Relaxed crystal structures

Ti4NbO5 (C2/m), relaxed in r2SCAN:
{"group": "C2/m", "cell": {"a": 9.355, "b": 4.14, "c": 5.91, "beta": 107.31}, "sites": [["Nb", "2c", 0, 0, 0.5], ["Ti", "4i", 0.3452, 0, 0.1775], ["Ti", "4i", 0.3542, 0, 0.6683], ["O", "2b", 0, 0.5, 0], ["O", "4i", 0.1755, 0, 0.3369], ["O", "4i", 0.1785, 0, 0.8343]]}

Ti2NbO3 (P-62m), relaxed in r2SCAN:
{"group": "P-62m", "cell": {"a": 5.073, "c": 2.885}, "sites": [["Nb", "1a", 0, 0, 0], ["Ti", "2d", "1/3", "2/3", 0.5], ["O", "3f", 0.4039, 0, 0]]}

PuNbO4 (C2/c), relaxed in r2SCAN:
{"group": "I2/c", "cell": {"a": 5.468, "b": 11.24, "c": 5.146, "beta": 94.45}, "sites": [["Pu", "4e", 0, 0.6312, 0.25], ["Nb", "4e", 0, 0.1028, 0.25], ["O", "8f", 0.2373, 0.0308, 0.0398], ["O", "8f", 0.151, 0.2087, 0.4911]]}

Pu5Nb2O12 (C2/m), relaxed in r2SCAN:
{"group": "C2/m", "cell": {"a": 12.563, "b": 5.958, "c": 7.668, "beta": 107.57}, "sites": [["Nb", "4g", 0, 0.2794, 0], ["Pu", "4i", 0.1888, 0, 0.3565], ["Pu", "4i", 0.187, 0, 0.8305], ["Pu", "2d", 0, 0.5, 0.5], ["O", "8j", 0.1634, 0.2328, 0.0849], ["O", "8j", 0.1569, 0.247, 0.5761], ["O", "4i", -0.0041, 0.5, 0.2019], ["O", "4i", -0.0003, 0, 0.1837]]}

U2Pu3Nb2O12 (C2/m), relaxed in r2SCAN:
{"group": "C2/m", "cell": {"a": 12.688, "b": 5.947, "c": 7.702, "beta": 108.21}, "sites": [["Nb", "4g", 0, 0.2798, 0], ["U", "4i", 0.1907, 0, 0.3629], ["Pu", "4i", 0.1877, 0, 0.8372], ["Pu", "2d", 0, 0.5, 0.5], ["O", "8j", 0.1631, 0.2337, 0.0819], ["O", "8j", 0.1593, 0.2477, 0.5739], ["O", "4i", 0.0004, 0.5, 0.204], ["O", "4i", 0.0015, 0, 0.1878]]}

Np2Pu3Nb2O12 (C2/m), relaxed in r2SCAN:
{"group": "C2/m", "cell": {"a": 12.685, "b": 5.937, "c": 7.672, "beta": 108.14}, "sites": [["Nb", "4g", 0, 0.2781, 0], ["Np", "4i", 0.1918, 0, 0.3605], ["Pu", "4i", 0.187, 0, 0.8344], ["Pu", "2d", 0, 0.5, 0.5], ["O", "8j", 0.1631, 0.2347, 0.0806], ["O", "8j", 0.1576, 0.2484, 0.5752], ["O", "4i", 0.0043, 0.5, 0.2061], ["O", "4i", -0.0005, 0, 0.1847]]}
